Relaxed structures from a DFT study of these cases:
- a single W adatom on bare TiN(100)
- a 2-atom W cluster on bare TiN(100)
- a 3-atom W cluster on bare TiN(100)
- a 4-atom W cluster on bare TiN(100)
- a 5-atom W cluster on bare TiN(100)
- a 6-atom W cluster on bare TiN(100)

They can include metastable forms and reference structures, such as a clean host or a free molecule. Learned potentials proposed many of the starting structures, and made any amorphous part.

A slab (N52Ti52W5), relaxed in r2SCAN+rVV10 with the first 52 atoms held:
109
Lattice="10.77 0 0 0 10.77 0 0 0 24.9" pbc="T T F"
N 0 0 2
Ti 2.071 0.414 2
N 4.142 0.828 2
Ti 6.214 1.243 2
N 8.285 1.657 2
Ti 10.356 2.071 2
N 1.657 2.485 2
Ti 3.728 2.9 2
N 5.799 3.314 2
Ti 7.87 3.728 2
N 9.942 4.142 2
Ti 1.243 4.556 2
N 3.314 4.971 2
Ti 5.385 5.385 2
N 7.456 5.799 2
Ti 9.527 6.214 2
N 0.828 6.628 2
Ti 2.9 7.042 2
N 4.971 7.456 2
Ti 7.042 7.87 2
N 9.113 8.285 2
Ti 0.414 8.699 2
N 2.485 9.113 2
Ti 4.556 9.527 2
N 6.628 9.942 2
Ti 8.699 10.356 2
Ti 0 0 4.112
N 2.071 0.414 4.112
Ti 4.142 0.828 4.112
N 6.214 1.243 4.112
Ti 8.285 1.657 4.112
N 10.356 2.071 4.112
Ti 1.657 2.485 4.112
N 3.728 2.9 4.112
Ti 5.799 3.314 4.112
N 7.87 3.728 4.112
Ti 9.942 4.142 4.112
N 1.243 4.556 4.112
Ti 3.314 4.971 4.112
N 5.385 5.385 4.112
Ti 7.456 5.799 4.112
N 9.527 6.214 4.112
Ti 0.828 6.628 4.112
N 2.9 7.042 4.112
Ti 4.971 7.456 4.112
N 7.042 7.87 4.112
Ti 9.113 8.285 4.112
N 0.414 8.699 4.112
Ti 2.485 9.113 4.112
N 4.556 9.527 4.112
Ti 6.628 9.942 4.112
N 8.699 10.356 4.112
Ti 2.068 0.423 6.221
N 8.285 1.657 6.214
Ti 3.732 2.891 6.22
Ti 1.234 4.543 6.213
N 3.312 4.971 6.233
Ti 5.398 5.376 6.213
Ti 9.519 6.21 6.22
N 0.829 6.629 6.233
Ti 2.9 7.042 6.199
N 4.97 7.455 6.233
Ti 7.05 7.874 6.22
Ti 0.401 8.708 6.213
N 2.487 9.112 6.233
Ti 4.566 9.54 6.213
N 4.142 0.828 6.259
Ti 6.211 1.244 6.285
Ti 10.358 2.07 6.285
N 1.658 2.486 6.26
N 5.794 3.317 6.25
Ti 7.871 3.731 6.285
N 9.944 4.148 6.25
N 7.456 5.8 6.26
N 9.113 8.284 6.26
N 6.625 9.936 6.25
Ti 8.698 10.353 6.285
N 0.006 10.767 6.25
Ti 3.285 4.995 8.228
Ti 0.853 6.657 8.228
Ti 4.947 7.427 8.228
Ti 2.514 9.089 8.228
Ti 4.09 0.807 8.309
N 6.191 1.238 8.334
Ti 8.285 1.657 8.307
N 10.379 2.076 8.334
Ti 1.709 2.507 8.309
Ti 5.685 3.39 8.322
N 7.866 3.751 8.334
Ti 10.018 4.256 8.322
Ti 7.435 5.851 8.309
Ti 9.134 8.232 8.309
Ti 6.552 9.828 8.322
N 8.704 10.333 8.334
Ti 0.114 10.694 8.322
N 2.092 0.395 8.386
N 3.707 2.919 8.386
N 1.26 4.586 8.368
N 5.356 5.402 8.368
N 9.547 6.234 8.386
N 2.9 7.042 8.368
N 7.023 7.849 8.386
N 0.443 8.682 8.368
N 4.54 9.498 8.368
W 6.511 1.3 10.308
W 10.058 2.014 10.308
W 7.928 3.43 10.308
W 8.642 10.653 10.308
W 8.284 1.657 12.07

A slab (N52Ti52W5, net moment 1.5 μB), relaxed in RPBE with the first 52 atoms held:
109
Lattice="10.77 0 0 0 10.77 0 0 0 24.9" pbc="T T F"
N 0 0 2
Ti 2.071 0.414 2
N 4.142 0.828 2
Ti 6.214 1.243 2
N 8.285 1.657 2
Ti 10.356 2.071 2
N 1.657 2.485 2
Ti 3.728 2.9 2
N 5.799 3.314 2
Ti 7.87 3.728 2
N 9.942 4.142 2
Ti 1.243 4.556 2
N 3.314 4.971 2
Ti 5.385 5.385 2
N 7.456 5.799 2
Ti 9.527 6.214 2
N 0.828 6.628 2
Ti 2.9 7.042 2
N 4.971 7.456 2
Ti 7.042 7.87 2
N 9.113 8.285 2
Ti 0.414 8.699 2
N 2.485 9.113 2
Ti 4.556 9.527 2
N 6.628 9.942 2
Ti 8.699 10.356 2
Ti 0 0 4.112
N 2.071 0.414 4.112
Ti 4.142 0.828 4.112
N 6.214 1.243 4.112
Ti 8.285 1.657 4.112
N 10.356 2.071 4.112
Ti 1.657 2.485 4.112
N 3.728 2.9 4.112
Ti 5.799 3.314 4.112
N 7.87 3.728 4.112
Ti 9.942 4.142 4.112
N 1.243 4.556 4.112
Ti 3.314 4.971 4.112
N 5.385 5.385 4.112
Ti 7.456 5.799 4.112
N 9.527 6.214 4.112
Ti 0.828 6.628 4.112
N 2.9 7.042 4.112
Ti 4.971 7.456 4.112
N 7.042 7.87 4.112
Ti 9.113 8.285 4.112
N 0.414 8.699 4.112
Ti 2.485 9.113 4.112
N 4.556 9.527 4.112
Ti 6.628 9.942 4.112
N 8.699 10.356 4.112
N 8.28 1.656 6.249
Ti 3.733 2.893 6.245
Ti 1.231 4.547 6.244
Ti 2.901 7.054 6.241
Ti 0.407 8.702 6.238
N 4.132 0.829 6.299
Ti 6.196 1.241 6.309
Ti 10.367 2.068 6.294
N 1.666 2.489 6.287
N 5.803 3.318 6.306
Ti 7.882 3.728 6.335
N 9.942 4.147 6.289
N 3.316 4.977 6.264
Ti 5.399 5.384 6.253
N 7.457 5.797 6.293
Ti 9.518 6.209 6.267
N 0.829 6.629 6.265
N 4.969 7.455 6.265
Ti 7.04 7.868 6.265
N 9.108 8.279 6.293
N 2.481 9.116 6.287
Ti 4.557 9.536 6.26
N 6.624 9.939 6.301
Ti 8.697 10.352 6.315
N 0.002 10.759 6.295
Ti 2.061 0.423 6.375
Ti 8.276 1.656 8.343
N 10.361 2.083 8.314
Ti 3.306 5.014 8.282
Ti 7.437 5.854 8.338
Ti 0.836 6.643 8.286
Ti 4.959 7.439 8.294
Ti 9.12 8.207 8.341
Ti 2.504 9.042 8.33
Ti 4.127 0.816 8.372
N 6.18 1.236 8.413
Ti 1.745 2.572 8.432
N 3.741 2.959 8.432
Ti 5.716 3.403 8.381
Ti 10.005 4.252 8.375
N 1.267 4.592 8.444
N 0.414 8.648 8.426
Ti 6.567 9.83 8.382
Ti 0.021 10.641 8.444
N 2.064 0.419 8.451
N 7.874 3.737 8.545
N 5.373 5.406 8.469
N 9.536 6.221 8.498
N 2.899 7.042 8.467
N 7.026 7.851 8.488
N 4.54 9.503 8.471
N 8.687 10.324 8.507
W 10.35 1.959 10.297
W 1.728 0.692 10.386
W 6.428 1.264 10.409
W 8.611 0.139 10.479
W 7.992 3.105 10.505

A slab (N52Ti52W5, net moment 0.4 μB), relaxed in PBEsol with the first 52 atoms held:
109
Lattice="10.77 0 0 0 10.77 0 0 0 24.9" pbc="T T F"
N 0 0 2
Ti 2.071 0.414 2
N 4.142 0.828 2
Ti 6.214 1.243 2
N 8.285 1.657 2
Ti 10.356 2.071 2
N 1.657 2.485 2
Ti 3.728 2.9 2
N 5.799 3.314 2
Ti 7.87 3.728 2
N 9.942 4.142 2
Ti 1.243 4.556 2
N 3.314 4.971 2
Ti 5.385 5.385 2
N 7.456 5.799 2
Ti 9.527 6.214 2
N 0.828 6.628 2
Ti 2.9 7.042 2
N 4.971 7.456 2
Ti 7.042 7.87 2
N 9.113 8.285 2
Ti 0.414 8.699 2
N 2.485 9.113 2
Ti 4.556 9.527 2
N 6.628 9.942 2
Ti 8.699 10.356 2
Ti 0 0 4.112
N 2.071 0.414 4.112
Ti 4.142 0.828 4.112
N 6.214 1.243 4.112
Ti 8.285 1.657 4.112
N 10.356 2.071 4.112
Ti 1.657 2.485 4.112
N 3.728 2.9 4.112
Ti 5.799 3.314 4.112
N 7.87 3.728 4.112
Ti 9.942 4.142 4.112
N 1.243 4.556 4.112
Ti 3.314 4.971 4.112
N 5.385 5.385 4.112
Ti 7.456 5.799 4.112
N 9.527 6.214 4.112
Ti 0.828 6.628 4.112
N 2.9 7.042 4.112
Ti 4.971 7.456 4.112
N 7.042 7.87 4.112
Ti 9.113 8.285 4.112
N 0.414 8.699 4.112
Ti 2.485 9.113 4.112
N 4.556 9.527 4.112
Ti 6.628 9.942 4.112
N 8.699 10.356 4.112
N 4.132 0.829 6.241
Ti 6.195 1.241 6.238
N 8.279 1.655 6.176
Ti 10.367 2.07 6.216
N 1.667 2.492 6.228
Ti 3.735 2.891 6.188
N 5.801 3.32 6.243
N 9.943 4.151 6.228
Ti 1.232 4.548 6.185
N 3.316 4.978 6.21
Ti 5.399 5.383 6.192
N 7.456 5.8 6.235
Ti 9.518 6.208 6.202
N 0.83 6.63 6.209
Ti 2.901 7.055 6.182
N 4.969 7.455 6.211
Ti 7.04 7.868 6.199
N 9.108 8.275 6.233
Ti 0.406 8.7 6.18
N 2.482 9.114 6.229
Ti 4.557 9.539 6.198
N 6.622 9.935 6.239
Ti 8.697 10.347 6.246
N 0.003 10.756 6.23
Ti 2.06 0.424 6.296
Ti 7.881 3.732 6.265
Ti 8.283 1.653 8.211
N 10.359 2.086 8.196
Ti 3.308 5.011 8.185
Ti 7.435 5.857 8.234
Ti 0.837 6.646 8.188
Ti 4.959 7.439 8.195
Ti 9.122 8.205 8.234
Ti 2.504 9.046 8.226
N 2.057 0.423 8.335
Ti 4.125 0.817 8.267
N 6.181 1.235 8.29
Ti 1.746 2.574 8.313
N 3.741 2.961 8.33
Ti 5.714 3.402 8.273
Ti 10.005 4.257 8.263
N 1.267 4.593 8.331
N 2.9 7.043 8.346
N 0.413 8.644 8.321
Ti 6.566 9.829 8.272
Ti 0.017 10.632 8.318
N 7.878 3.729 8.411
N 5.374 5.407 8.354
N 9.535 6.221 8.376
N 7.027 7.851 8.369
N 4.54 9.504 8.357
N 8.686 10.328 8.38
W 10.335 1.955 10.138
W 1.691 0.688 10.227
W 6.448 1.269 10.241
W 8.614 0.157 10.304
W 8.004 3.094 10.322

A slab (N52Ti52W5), relaxed in RPBE with the first 52 atoms held:
109
Lattice="10.77 0 0 0 10.77 0 0 0 24.9" pbc="T T F"
N 0 0 2
Ti 2.071 0.414 2
N 4.142 0.828 2
Ti 6.214 1.243 2
N 8.285 1.657 2
Ti 10.356 2.071 2
N 1.657 2.485 2
Ti 3.728 2.9 2
N 5.799 3.314 2
Ti 7.87 3.728 2
N 9.942 4.142 2
Ti 1.243 4.556 2
N 3.314 4.971 2
Ti 5.385 5.385 2
N 7.456 5.799 2
Ti 9.527 6.214 2
N 0.828 6.628 2
Ti 2.9 7.042 2
N 4.971 7.456 2
Ti 7.042 7.87 2
N 9.113 8.285 2
Ti 0.414 8.699 2
N 2.485 9.113 2
Ti 4.556 9.527 2
N 6.628 9.942 2
Ti 8.699 10.356 2
Ti 0 0 4.112
N 2.071 0.414 4.112
Ti 4.142 0.828 4.112
N 6.214 1.243 4.112
Ti 8.285 1.657 4.112
N 10.356 2.071 4.112
Ti 1.657 2.485 4.112
N 3.728 2.9 4.112
Ti 5.799 3.314 4.112
N 7.87 3.728 4.112
Ti 9.942 4.142 4.112
N 1.243 4.556 4.112
Ti 3.314 4.971 4.112
N 5.385 5.385 4.112
Ti 7.456 5.799 4.112
N 9.527 6.214 4.112
Ti 0.828 6.628 4.112
N 2.9 7.042 4.112
Ti 4.971 7.456 4.112
N 7.042 7.87 4.112
Ti 9.113 8.285 4.112
N 0.414 8.699 4.112
Ti 2.485 9.113 4.112
N 4.556 9.527 4.112
Ti 6.628 9.942 4.112
N 8.699 10.356 4.112
Ti 2.9 7.042 6.243
Ti 2.067 0.419 6.261
N 4.141 0.828 6.299
Ti 6.214 1.243 6.348
N 8.285 1.657 6.267
Ti 10.355 2.071 6.348
N 1.658 2.486 6.3
Ti 3.732 2.895 6.261
N 5.796 3.315 6.295
Ti 7.871 3.728 6.348
N 9.943 4.145 6.295
Ti 1.234 4.547 6.256
N 3.312 4.971 6.268
Ti 5.395 5.377 6.256
N 7.456 5.8 6.3
Ti 9.523 6.209 6.262
N 0.829 6.629 6.267
N 4.97 7.455 6.268
Ti 7.046 7.875 6.262
N 9.114 8.284 6.299
Ti 0.404 8.707 6.256
N 2.487 9.112 6.268
Ti 4.565 9.537 6.256
N 6.626 9.938 6.295
Ti 8.698 10.356 6.349
N 0.003 10.768 6.295
Ti 3.289 4.994 8.291
Ti 0.852 6.652 8.291
Ti 4.947 7.432 8.291
Ti 2.51 9.089 8.291
Ti 4.085 0.806 8.363
N 6.187 1.238 8.432
Ti 8.284 1.657 8.4
N 10.382 2.076 8.432
Ti 1.714 2.508 8.363
Ti 5.688 3.39 8.396
N 7.866 3.755 8.432
Ti 10.017 4.253 8.396
Ti 7.434 5.857 8.363
Ti 9.135 8.227 8.364
Ti 6.552 9.831 8.396
N 8.703 10.329 8.432
Ti 0.111 10.694 8.397
N 2.091 0.396 8.477
N 3.708 2.918 8.477
N 1.264 4.585 8.461
N 5.357 5.406 8.46
N 9.546 6.234 8.478
N 2.9 7.042 8.455
N 7.024 7.85 8.478
N 0.442 8.678 8.46
N 4.535 9.499 8.461
W 6.5 1.299 10.432
W 10.069 2.014 10.432
W 7.925 3.441 10.432
W 8.644 10.643 10.432
W 8.285 1.657 12.224

A slab (N52Ti52W5), relaxed in PBEsol with the first 52 atoms held:
109
Lattice="10.77 0 0 0 10.77 0 0 0 24.9" pbc="T T F"
N 0 0 2
Ti 2.071 0.414 2
N 4.142 0.828 2
Ti 6.214 1.243 2
N 8.285 1.657 2
Ti 10.356 2.071 2
N 1.657 2.485 2
Ti 3.728 2.9 2
N 5.799 3.314 2
Ti 7.87 3.728 2
N 9.942 4.142 2
Ti 1.243 4.556 2
N 3.314 4.971 2
Ti 5.385 5.385 2
N 7.456 5.799 2
Ti 9.527 6.214 2
N 0.828 6.628 2
Ti 2.9 7.042 2
N 4.971 7.456 2
Ti 7.042 7.87 2
N 9.113 8.285 2
Ti 0.414 8.699 2
N 2.485 9.113 2
Ti 4.556 9.527 2
N 6.628 9.942 2
Ti 8.699 10.356 2
Ti 0 0 4.112
N 2.071 0.414 4.112
Ti 4.142 0.828 4.112
N 6.214 1.243 4.112
Ti 8.285 1.657 4.112
N 10.356 2.071 4.112
Ti 1.657 2.485 4.112
N 3.728 2.9 4.112
Ti 5.799 3.314 4.112
N 7.87 3.728 4.112
Ti 9.942 4.142 4.112
N 1.243 4.556 4.112
Ti 3.314 4.971 4.112
N 5.385 5.385 4.112
Ti 7.456 5.799 4.112
N 9.527 6.214 4.112
Ti 0.828 6.628 4.112
N 2.9 7.042 4.112
Ti 4.971 7.456 4.112
N 7.042 7.87 4.112
Ti 9.113 8.285 4.112
N 0.414 8.699 4.112
Ti 2.485 9.113 4.112
N 4.556 9.527 4.112
Ti 6.628 9.942 4.112
N 8.699 10.356 4.112
Ti 2.066 0.419 6.198
N 4.139 0.827 6.237
N 8.285 1.657 6.197
N 1.66 2.486 6.237
Ti 3.733 2.895 6.197
N 5.794 3.318 6.233
N 9.945 4.148 6.233
Ti 1.235 4.546 6.195
N 3.312 4.972 6.211
Ti 5.395 5.378 6.195
N 7.455 5.803 6.237
Ti 9.522 6.208 6.197
N 0.83 6.629 6.211
Ti 2.9 7.042 6.184
N 4.969 7.455 6.211
Ti 7.047 7.875 6.197
N 9.114 8.281 6.237
Ti 0.404 8.706 6.195
N 2.487 9.111 6.212
Ti 4.564 9.538 6.195
N 6.624 9.936 6.233
N 0.006 10.766 6.233
Ti 6.212 1.243 6.265
Ti 10.357 2.071 6.265
Ti 7.871 3.729 6.265
Ti 8.698 10.355 6.265
Ti 4.082 0.806 8.247
Ti 1.717 2.508 8.247
Ti 3.29 4.993 8.192
Ti 7.434 5.859 8.247
Ti 0.851 6.652 8.192
Ti 4.948 7.432 8.192
Ti 9.135 8.225 8.247
Ti 2.51 9.091 8.192
N 6.19 1.239 8.311
Ti 8.285 1.657 8.266
N 10.38 2.075 8.311
Ti 5.686 3.391 8.281
N 7.867 3.752 8.311
Ti 10.018 4.255 8.281
N 1.263 4.584 8.347
N 5.358 5.406 8.347
N 2.9 7.042 8.338
N 0.441 8.678 8.347
N 4.536 9.5 8.347
Ti 6.551 9.829 8.281
N 8.702 10.332 8.311
Ti 0.113 10.693 8.281
N 2.091 0.396 8.359
N 3.709 2.917 8.359
N 9.545 6.233 8.359
N 7.024 7.851 8.359
W 6.517 1.302 10.271
W 10.052 2.012 10.271
W 7.93 3.424 10.271
W 8.639 10.659 10.271
W 8.285 1.657 12.031

A slab (N52Ti52W6, net moment 3 μB), relaxed in r2SCAN+rVV10 with the first 52 atoms held:
110
Lattice="10.77 0 0 0 10.77 0 0 0 24.9" pbc="T T F"
N 0 0 2
Ti 2.071 0.414 2
N 4.142 0.828 2
Ti 6.214 1.243 2
N 8.285 1.657 2
Ti 10.356 2.071 2
N 1.657 2.485 2
Ti 3.728 2.9 2
N 5.799 3.314 2
Ti 7.87 3.728 2
N 9.942 4.142 2
Ti 1.243 4.556 2
N 3.314 4.971 2
Ti 5.385 5.385 2
N 7.456 5.799 2
Ti 9.527 6.214 2
N 0.828 6.628 2
Ti 2.9 7.042 2
N 4.971 7.456 2
Ti 7.042 7.87 2
N 9.113 8.285 2
Ti 0.414 8.699 2
N 2.485 9.113 2
Ti 4.556 9.527 2
N 6.628 9.942 2
Ti 8.699 10.356 2
Ti 0 0 4.112
N 2.071 0.414 4.112
Ti 4.142 0.828 4.112
N 6.214 1.243 4.112
Ti 8.285 1.657 4.112
N 10.356 2.071 4.112
Ti 1.657 2.485 4.112
N 3.728 2.9 4.112
Ti 5.799 3.314 4.112
N 7.87 3.728 4.112
Ti 9.942 4.142 4.112
N 1.243 4.556 4.112
Ti 3.314 4.971 4.112
N 5.385 5.385 4.112
Ti 7.456 5.799 4.112
N 9.527 6.214 4.112
Ti 0.828 6.628 4.112
N 2.9 7.042 4.112
Ti 4.971 7.456 4.112
N 7.042 7.87 4.112
Ti 9.113 8.285 4.112
N 0.414 8.699 4.112
Ti 2.485 9.113 4.112
N 4.556 9.527 4.112
Ti 6.628 9.942 4.112
N 8.699 10.356 4.112
Ti 2.061 0.42 6.208
N 4.132 0.814 6.238
Ti 6.204 1.23 6.224
N 8.289 1.65 6.192
N 1.657 2.485 6.244
N 5.795 3.321 6.193
Ti 7.88 3.74 6.224
N 9.952 4.157 6.238
Ti 1.253 4.551 6.207
Ti 9.517 6.228 6.216
N 0.83 6.636 6.233
Ti 2.91 7.029 6.212
Ti 7.042 7.87 6.231
Ti 0.404 8.711 6.212
N 2.484 9.104 6.233
Ti 4.567 9.513 6.216
N 10.764 -0.001 6.275
Ti 10.37 2.075 6.262
Ti 3.714 2.896 6.263
N 3.32 4.971 6.274
Ti 5.395 5.385 6.299
N 7.459 5.808 6.267
N 4.973 7.448 6.259
N 9.111 8.293 6.259
N 6.625 9.933 6.267
Ti 8.689 10.356 6.299
Ti 0.83 6.664 8.231
Ti 2.484 9.077 8.231
Ti 4.078 0.706 8.293
N 6.182 1.227 8.257
Ti 8.291 1.666 8.258
N 10.377 2.095 8.303
Ti 1.657 2.485 8.304
N 3.708 2.876 8.304
Ti 5.793 3.304 8.259
N 7.902 3.744 8.257
Ti 10.006 4.264 8.293
Ti 3.243 5.038 8.341
Ti 7.505 5.878 8.337
Ti 4.958 7.488 8.276
Ti 9.127 8.252 8.277
Ti 6.58 9.863 8.338
Ti 0.07 10.703 8.342
N 2.067 0.375 8.365
N 1.247 4.595 8.364
N 9.548 6.249 8.389
N 2.892 7.045 8.388
N 7.042 7.87 8.43
N 0.422 8.696 8.388
N 4.536 9.492 8.389
N 5.394 5.371 8.477
N 8.691 10.37 8.475
W 6.199 1.58 10.23
W 7.886 3.388 10.23
W 10.151 2.155 10.27
W 3.934 2.814 10.271
W 8.544 0.364 10.402
W 5.54 4.605 10.405

A slab (N52Ti52W6, net moment 0.7 μB), relaxed in r2SCAN+rVV10 with the first 52 atoms held:
110
Lattice="10.77 0 0 0 10.77 0 0 0 24.9" pbc="T T F"
N 0 0 2
Ti 2.071 0.414 2
N 4.142 0.828 2
Ti 6.214 1.243 2
N 8.285 1.657 2
Ti 10.356 2.071 2
N 1.657 2.485 2
Ti 3.728 2.9 2
N 5.799 3.314 2
Ti 7.87 3.728 2
N 9.942 4.142 2
Ti 1.243 4.556 2
N 3.314 4.971 2
Ti 5.385 5.385 2
N 7.456 5.799 2
Ti 9.527 6.214 2
N 0.828 6.628 2
Ti 2.9 7.042 2
N 4.971 7.456 2
Ti 7.042 7.87 2
N 9.113 8.285 2
Ti 0.414 8.699 2
N 2.485 9.113 2
Ti 4.556 9.527 2
N 6.628 9.942 2
Ti 8.699 10.356 2
Ti 0 0 4.112
N 2.071 0.414 4.112
Ti 4.142 0.828 4.112
N 6.214 1.243 4.112
Ti 8.285 1.657 4.112
N 10.356 2.071 4.112
Ti 1.657 2.485 4.112
N 3.728 2.9 4.112
Ti 5.799 3.314 4.112
N 7.87 3.728 4.112
Ti 9.942 4.142 4.112
N 1.243 4.556 4.112
Ti 3.314 4.971 4.112
N 5.385 5.385 4.112
Ti 7.456 5.799 4.112
N 9.527 6.214 4.112
Ti 0.828 6.628 4.112
N 2.9 7.042 4.112
Ti 4.971 7.456 4.112
N 7.042 7.87 4.112
Ti 9.113 8.285 4.112
N 0.414 8.699 4.112
Ti 2.485 9.113 4.112
N 4.556 9.527 4.112
Ti 6.628 9.942 4.112
N 8.699 10.356 4.112
Ti 2.073 0.407 6.214
Ti 10.348 2.061 6.21
N 1.654 2.487 6.232
Ti 3.737 2.897 6.211
Ti 7.864 3.725 6.217
N 9.943 4.143 6.232
Ti 1.242 4.559 6.204
N 3.313 4.971 6.233
Ti 5.392 5.39 6.222
Ti 9.518 6.218 6.212
N 0.832 6.628 6.233
Ti 2.908 7.052 6.216
Ti 0.414 8.705 6.215
N 6.627 9.941 6.216
N 0 0 6.261
N 4.137 0.833 6.253
Ti 6.214 1.246 6.294
N 8.284 1.658 6.261
N 5.798 3.316 6.264
N 7.459 5.795 6.266
N 4.969 7.451 6.261
Ti 7.038 7.861 6.276
N 9.119 8.282 6.253
N 2.483 9.113 6.262
Ti 4.551 9.521 6.275
Ti 8.7 10.357 6.292
Ti 1.63 2.511 8.227
Ti 9.966 4.166 8.23
Ti 3.292 4.947 8.23
Ti 0.859 6.605 8.229
Ti 0.054 0.027 8.306
Ti 4.027 0.916 8.317
N 6.209 1.273 8.331
Ti 8.345 1.749 8.338
Ti 5.781 3.374 8.312
Ti 7.491 5.751 8.323
Ti 4.902 7.351 8.34
N 7.04 7.838 8.299
Ti 9.235 8.211 8.317
Ti 2.432 9.104 8.318
N 4.528 9.514 8.299
Ti 6.615 9.922 8.317
N 8.728 10.363 8.33
N 2.045 0.442 8.371
N 10.369 2.098 8.375
N 3.701 2.92 8.372
N 7.892 3.747 8.392
N 1.243 4.558 8.377
N 5.371 5.367 8.387
N 9.566 6.195 8.357
N 2.885 7.019 8.371
N 0.437 8.686 8.386
W 6.248 0.894 10.319
W 7.085 8.136 10.3
W 4.787 9.664 10.302
W 8.363 10.258 10.319
W 5.423 8.124 12.109
W 6.692 10.039 12.353

A slab (N52Ti52W6, net moment 1.3 μB), relaxed in RPBE with the first 52 atoms held:
110
Lattice="10.77 0 0 0 10.77 0 0 0 24.9" pbc="T T F"
N 0 0 2
Ti 2.071 0.414 2
N 4.142 0.828 2
Ti 6.214 1.243 2
N 8.285 1.657 2
Ti 10.356 2.071 2
N 1.657 2.485 2
Ti 3.728 2.9 2
N 5.799 3.314 2
Ti 7.87 3.728 2
N 9.942 4.142 2
Ti 1.243 4.556 2
N 3.314 4.971 2
Ti 5.385 5.385 2
N 7.456 5.799 2
Ti 9.527 6.214 2
N 0.828 6.628 2
Ti 2.9 7.042 2
N 4.971 7.456 2
Ti 7.042 7.87 2
N 9.113 8.285 2
Ti 0.414 8.699 2
N 2.485 9.113 2
Ti 4.556 9.527 2
N 6.628 9.942 2
Ti 8.699 10.356 2
Ti 0 0 4.112
N 2.071 0.414 4.112
Ti 4.142 0.828 4.112
N 6.214 1.243 4.112
Ti 8.285 1.657 4.112
N 10.356 2.071 4.112
Ti 1.657 2.485 4.112
N 3.728 2.9 4.112
Ti 5.799 3.314 4.112
N 7.87 3.728 4.112
Ti 9.942 4.142 4.112
N 1.243 4.556 4.112
Ti 3.314 4.971 4.112
N 5.385 5.385 4.112
Ti 7.456 5.799 4.112
N 9.527 6.214 4.112
Ti 0.828 6.628 4.112
N 2.9 7.042 4.112
Ti 4.971 7.456 4.112
N 7.042 7.87 4.112
Ti 9.113 8.285 4.112
N 0.414 8.699 4.112
Ti 2.485 9.113 4.112
N 4.556 9.527 4.112
Ti 6.628 9.942 4.112
N 8.699 10.356 4.112
Ti 2.062 0.414 6.249
N 8.288 1.65 6.24
N 5.796 3.321 6.24
Ti 1.252 4.557 6.249
N 4.134 0.815 6.276
Ti 6.205 1.233 6.271
Ti 10.368 2.073 6.306
N 1.657 2.485 6.276
Ti 3.716 2.897 6.306
Ti 7.879 3.738 6.271
N 9.95 4.156 6.276
N 3.321 4.972 6.314
Ti 5.396 5.385 6.35
N 7.458 5.806 6.306
Ti 9.516 6.229 6.259
N 0.83 6.637 6.265
Ti 2.91 7.033 6.252
N 4.974 7.447 6.296
Ti 7.042 7.87 6.277
N 9.11 8.294 6.296
Ti 0.404 8.708 6.252
N 2.484 9.104 6.265
Ti 4.568 9.512 6.259
N 6.626 9.935 6.306
N 10.762 10.768 6.315
Ti 8.688 10.355 6.35
N 6.179 1.23 8.348
Ti 8.294 1.661 8.33
Ti 1.657 2.485 8.334
Ti 5.79 3.31 8.33
N 7.905 3.741 8.348
Ti 0.829 6.662 8.292
Ti 4.96 7.487 8.341
Ti 9.124 8.254 8.341
Ti 2.485 9.079 8.292
Ti 4.074 0.708 8.352
N 10.382 2.091 8.394
N 3.702 2.88 8.394
Ti 10.009 4.263 8.352
Ti 3.243 5.044 8.399
Ti 7.504 5.878 8.4
Ti 6.579 9.863 8.4
Ti 0.071 10.697 8.399
N 2.064 0.377 8.456
N 1.25 4.593 8.456
N 9.55 6.248 8.475
N 2.892 7.047 8.473
N 7.042 7.87 8.522
N 0.422 8.694 8.473
N 4.534 9.493 8.474
N 5.392 5.376 8.608
N 8.692 10.365 8.607
W 6.183 1.583 10.346
W 7.901 3.387 10.346
W 10.176 2.162 10.386
W 3.908 2.808 10.386
W 8.541 0.381 10.548
W 5.543 4.589 10.548
